Relaxed point defects in In2NOF (Ibca)

Each is one defect in a periodic cell, named by the atoms that it adds and removes. Nearby atoms may have rearranged, and its site needn't be the most stable one. Unless it was free, the lattice is the bulk crystal's, which may come from another functional.

One F vacancy (F15In32N16O16, charge +1), loosely relaxed in r2SCAN+rVV10:
79
Lattice="0 -10.1476 0 0 0 10.3445 -10.4609 0 0" pbc="T T T"
In -2.612 -9.545 0.005
In -5.222 -7.6 0.026
In -2.608 -4.465 0.009
In -7.838 -0.604 0.012
In 0.001 -2.527 0.059
F -6.919 -8.876 0.817
F -3.523 -6.334 0.826
F -8.767 -3.814 0.841
F -1.684 -1.254 0.845
N -1.238 -8.649 1.39
N -9.172 -6.573 1.406
N -3.963 -3.562 1.387
N -6.474 -1.499 1.385
O -4.155 -8.938 1.495
O -6.27 -6.265 1.463
O -1.059 -3.87 1.512
O -9.373 -1.206 1.545
In -7.776 -7.641 2.53
In -0.261 -10.119 2.608
In -2.617 -7.615 2.58
In -10.189 -5.091 2.553
In -4.924 -5.055 2.572
In -7.829 -2.564 2.591
In -2.591 -2.521 2.592
In -5.483 -0.026 2.573
O -9.386 -8.835 3.693
O -0.993 -6.29 3.738
O -6.272 -3.859 3.68
O -4.131 -1.2 3.678
N -6.466 -8.688 3.768
N -3.962 -6.55 3.774
N -9.197 -3.676 3.803
N -1.211 -1.485 3.805
F -1.709 -8.89 4.347
F -3.505 -3.798 4.34
F -6.935 -1.277 4.344
In -5.207 -2.531 5.128
In -7.848 -9.538 5.167
In -0.069 -7.661 5.196
In -5.248 -7.598 5.182
In -2.626 -5.664 5.179
In -7.812 -4.407 5.201
In -10.459 -2.559 5.234
In -2.604 -0.606 5.188
F -7.376 -6.487 5.564
F -3.541 -8.866 5.993
F -1.704 -3.809 6.021
F -8.752 -1.276 5.999
N -9.232 -8.679 6.565
N -1.286 -6.549 6.587
O -4.238 -6.269 6.629
N -6.459 -3.588 6.577
N -3.985 -1.478 6.563
O -6.315 -8.894 6.655
O -9.391 -3.865 6.693
O -1.068 -1.21 6.683
In -4.964 -10.125 7.742
In -7.877 -7.601 7.747
In -2.643 -7.606 7.77
In -0.299 -5.061 7.785
In -5.498 -5.048 7.794
In -7.84 -2.529 7.779
In -2.613 -2.518 7.773
In -10.19 -0.018 7.786
O -6.296 -1.196 8.841
O -1.076 -8.944 8.853
N -6.498 -6.556 8.924
O -9.409 -6.274 8.871
O -4.151 -3.863 8.858
N -3.99 -8.657 8.963
N -1.25 -3.568 8.977
N -9.207 -1.487 8.985
F -8.749 -8.873 9.516
F -1.697 -6.336 9.527
F -6.926 -3.799 9.528
F -3.518 -1.255 9.519
In -10.457 -7.616 10.301
In -7.841 -5.663 10.333
In -5.214 -2.521 10.303
